Relaxed point defects in Hf7ZrO16 (P-1)

Each is one defect in a periodic cell, named by the atoms that it adds and removes. Nearby atoms may have rearranged, and its site needn't be the most stable one. Unless it was free, the lattice is the bulk crystal's, which may come from another functional.

Tc in place of one Zr atom (Hf28O64TcZr3, charge -3), relaxed in HSE06:
96
Lattice="5.1109 -3.9382 -7.9499 -6.3198 -8.2262 0.003 -5.5709 4.271 -7.9427" pbc="T T T"
O -4.36 -5.309 -15.059
O -1.226 -1.194 -15.035
O -7.113 -6.082 -14
O -3.743 -1.963 -14.011
O -5.785 -3.799 -13.737
Hf -3.655 -4.008 -13.608
Hf -0.505 0.073 -13.627
O -2.522 -5.734 -13.023
O 0.626 -1.625 -13.027
Hf -6.57 -5.006 -12.199
Hf -3.497 -0.943 -12.206
O -5.651 -7.055 -12.015
O -2.505 -2.971 -11.998
O -1.354 -0.67 -11.801
O -4.482 -4.784 -11.733
Hf -3.543 -6.793 -11.615
Hf -0.428 -2.706 -11.635
O 1.527 -3.355 -11.063
O -1.624 -7.449 -11.028
O -7.001 -3.44 -10.954
O -3.809 0.722 -10.99
O -7.677 -6.133 -10.823
O -4.528 -2.044 -10.828
Hf -6.528 -7.785 -10.189
O -1.154 -4.062 -10.099
Hf -3.331 -3.68 -10.13
O -4.317 -8.176 -10.016
O -9.672 -4.094 -10.013
O -6.511 0.034 -10.023
O -3.059 -5.785 -9.793
O 0.105 -1.661 -9.824
Zr -6.208 -2.068 -9.668
Zr 2.313 -2.074 -9.656
Hf -3.037 2.046 -9.657
Hf -0.863 -6.138 -9.584
O 3.426 -3.783 -9.051
O 0.263 -7.858 -9.047
O -5.014 -3.752 -8.96
O -2.539 -2.176 -9.014
O -1.854 0.419 -8.974
O -5.744 -6.478 -8.83
Hf -3.82 -7.166 -8.178
O 0.331 -5.033 -8.224
Hf -9.174 -3.041 -8.205
Hf -0.656 -3.043 -8.227
Hf -6.027 1.066 -8.205
O -2.86 -9.182 -8.015
O -8.213 -5.078 -8.037
O -5.049 -0.977 -8.04
O -1.764 -6.923 -7.826
O -7.072 -2.802 -7.832
O 1.466 -2.78 -7.793
O -3.915 1.298 -7.844
Hf -2.969 -0.732 -7.678
Hf -0.751 -8.887 -7.613
Hf 2.314 -4.863 -7.619
Hf -6.117 -4.84 -7.634
O -2.169 -4.119 -7.524
O -1.058 -1.446 -6.999
O -4.911 -8.281 -6.852
O -4.275 -5.611 -6.928
O -10.212 -4.109 -6.805
O -7.041 -0.031 -6.83
Tc -0.912 -5.375 -6.438
Hf -3.733 -9.946 -6.216
Zr -9.081 -5.828 -6.198
Hf -5.924 -1.739 -6.221
O -3.711 -2.117 -6.069
O -6.883 -6.235 -6.04
Hf -3.175 -4.305 -5.763
O -5.732 -3.803 -5.843
O 2.882 -3.796 -5.829
O -2.465 0.293 -5.844
Hf -0.26 -0.094 -5.664
O 0.906 -1.754 -5.037
O -2.952 -8.622 -4.864
O -2.219 -5.868 -4.892
O 0.233 -4.477 -4.851
O -8.324 -4.538 -4.804
O -5.157 -0.429 -4.849
Hf -3.234 -1.109 -4.25
Hf -6.338 -5.156 -4.239
O -5.431 -7.235 -4.073
O -2.266 -3.102 -4.078
O -1.133 -0.82 -3.863
O -4.306 -4.93 -3.825
Hf -3.328 -6.964 -3.696
Hf -0.158 -2.896 -3.72
O -4.279 -2.164 -2.866
O -7.404 -6.264 -2.847
Hf -3.163 -3.854 -2.272
Hf -6.301 -7.965 -2.227
O -2.861 -5.945 -1.864
O 0.323 -1.833 -1.879
O -2.377 -2.566 -0.868
O -5.537 -6.672 -0.843
